Relaxed structures: Sc7Ga3N2

One point defect at a time was put into Sc7Ga3N2: Sc vacancy (site 1 of 4); Ga interstitial. The perfect cell has 24 atoms. Its lattice was held, and the atoms relaxed.

Sc7Ga3N2 (Cmmm), relaxed in r2SCAN+SOC:
{"group": "Cmmm", "cell": {"a": 4.382, "b": 21.989, "c": 4.284}, "sites": [["Ga", "2c", 0, 0.5, 0.5], ["Ga", "4j", 0, 0.3064, 0.5], ["N", "4i", 0, 0.0996, 0], ["Sc", "2a", 0, 0, 0], ["Sc", "4i", 0, 0.2011, 0], ["Sc", "4i", 0, 0.3965, 0], ["Sc", "4j", 0, 0.0974, 0.5]]}

A neutral Sc vacancy (site 1 of 4) in Sc7Ga3N2 (Cmmm), 24-atom cell, relaxed in r2SCAN:
{"group": "C2/m", "cell": {"a": 8.765, "b": 8.568, "c": 11.209, "beta": 101.27}, "sites": [["Ga", "4e", 0.25, 0.25, 0], ["Ga", "8j", 0.1525, 0.2504, 0.6129], ["N", "4i", 0.0492, 0.5, 0.1964], ["N", "4i", 0.0539, 0, 0.216], ["Sc", "2b", 0, 0.5, 0], ["Sc", "4i", 0.0958, 0.5, 0.3942], ["Sc", "4i", 0.1042, 0, 0.4049], ["Sc", "4i", 0.1977, 0, 0.8009], ["Sc", "4i", 0.2033, 0.5, 0.8026], ["Sc", "8j", 0.0455, 0.2429, 0.183]]}

A neutral Sc vacancy (site 1 of 4) in Sc7Ga3N2 (Cmmm), 24-atom cell, relaxed in PBEsol:
{"group": "C2/m", "cell": {"a": 8.697, "b": 8.527, "c": 11.067, "beta": 101.33}, "sites": [["Ga", "4e", 0.25, 0.25, 0], ["Ga", "8j", 0.1521, 0.2505, 0.6103], ["N", "4i", 0.0495, 0.5, 0.1976], ["N", "4i", 0.0538, 0, 0.2164], ["Sc", "2b", 0, 0.5, 0], ["Sc", "4i", 0.0961, 0.5, 0.3954], ["Sc", "4i", 0.1047, 0, 0.4059], ["Sc", "4i", 0.198, 0, 0.8001], ["Sc", "4i", 0.2026, 0.5, 0.8018], ["Sc", "8j", 0.0456, 0.2434, 0.1835]]}

A neutral Sc vacancy (site 1 of 4) in Sc7Ga3N2 (Cmmm), 24-atom cell, relaxed in r2SCAN+SOC:
{"group": "C2/m", "cell": {"a": 8.764, "b": 8.568, "c": 11.21, "beta": 101.27}, "sites": [["Ga", "4e", 0.25, 0.25, 0], ["Ga", "8j", 0.1527, 0.2504, 0.6131], ["N", "4i", 0.0492, 0.5, 0.1963], ["N", "4i", 0.0539, 0, 0.2161], ["Sc", "2b", 0, 0.5, 0], ["Sc", "4i", 0.0958, 0.5, 0.3941], ["Sc", "4i", 0.1042, 0, 0.4048], ["Sc", "4i", 0.1977, 0, 0.8008], ["Sc", "4i", 0.2033, 0.5, 0.8026], ["Sc", "8j", 0.0454, 0.2428, 0.1829]]}

A neutral Ga interstitial in Sc7Ga3N2 (Cmmm), 24-atom cell, relaxed in r2SCAN:
25
Lattice="-4.3824 0 4.2838 -4.3824 0 -4.2838 2.1912 -10.9924 0" pbc="T T T"
Sc -2.19 -9.026 -2.142
Ga -4.316 -6.949 -2.142
Ga -2.192 -4.183 -2.142
Sc -4.401 -2.098 -2.142
Sc -2.191 -6.69 -0.365
Sc -2.194 -2.186 -0.096
N -6.572 -8.862 0.01
Sc -4.381 -8.876 0.004
N -2.19 -8.862 -0.01
Sc 0.001 -8.876 -0.004
Sc -4.39 -4.438 -0.021
Sc -0.007 -4.438 0.021
N -4.384 -2.18 -0.001
N -0.002 -2.18 0.001
Sc -4.382 -0.034 0.041
Sc -6.577 -2.186 0.096
Sc -6.573 -6.69 0.365
Sc -2.19 -8.847 2.142
Ga -4.439 -6.939 2.142
Ga -2.18 -6.013 2.142
Ga -2.187 -3.744 2.142
Sc -4.372 -2.134 2.142
Ga -6.557 -0.016 2.142
Ga -2.207 -0.014 2.142
Sc -4.382 -0.034 4.243

A neutral Ga interstitial in Sc7Ga3N2 (Cmmm), 24-atom cell, relaxed in PBEsol:
25
Lattice="-4.3484 0 4.2633 -4.3484 0 -4.2633 2.1742 -10.8509 0" pbc="T T T"
Sc -2.172 -8.912 -2.132
Ga -4.265 -6.839 -2.132
Ga -2.176 -4.15 -2.132
Sc -4.352 -2.066 -2.132
Sc -2.175 -6.599 -0.353
Sc -2.176 -2.162 -0.094
Sc -4.348 -8.752 0.004
Sc 0.001 -8.752 -0.004
N -6.522 -8.738 0.009
N -2.173 -8.738 -0.009
Sc -4.353 -4.388 -0.015
Sc -0.004 -4.388 0.015
N -4.35 -2.17 -0.002
N -0.001 -2.17 0.002
Sc -4.348 -0.035 0.038
Sc -6.525 -2.162 0.094
Sc -6.523 -6.599 0.353
Sc -2.174 -8.746 2.132
Ga -4.427 -6.83 2.132
Ga -2.167 -5.946 2.132
Ga -2.169 -3.686 2.132
Sc -4.351 -2.098 2.132
Ga -6.506 -0.015 2.132
Ga -2.19 -0.017 2.132
Sc -4.348 -0.035 4.226

A neutral Ga interstitial in Sc7Ga3N2 (Cmmm), 24-atom cell, relaxed in r2SCAN+SOC:
25
Lattice="-4.3819 0 4.284 -4.3819 0 -4.284 2.1909 -10.9943 0" pbc="T T T"
Sc -2.19 -9.027 -2.142
Ga -4.317 -6.951 -2.142
Ga -2.191 -4.183 -2.142
Sc -4.4 -2.097 -2.142
Sc -2.191 -6.691 -0.365
Sc -2.193 -2.186 -0.096
N -6.572 -8.863 0.01
Sc -4.381 -8.878 0.004
N -2.19 -8.863 -0.01
Sc 0.001 -8.878 -0.004
Sc -4.389 -4.439 -0.02
Sc -0.007 -4.439 0.02
N -4.383 -2.179 -0.001
N -0.001 -2.179 0.001
Sc -4.382 -0.034 0.041
Sc -6.575 -2.186 0.096
Sc -6.573 -6.691 0.365
Sc -2.19 -8.848 2.142
Ga -4.439 -6.943 2.142
Ga -2.181 -6.012 2.142
Ga -2.185 -3.744 2.142
Sc -4.371 -2.134 2.142
Ga -6.557 -0.016 2.142
Ga -2.207 -0.014 2.142
Sc -4.382 -0.034 4.243
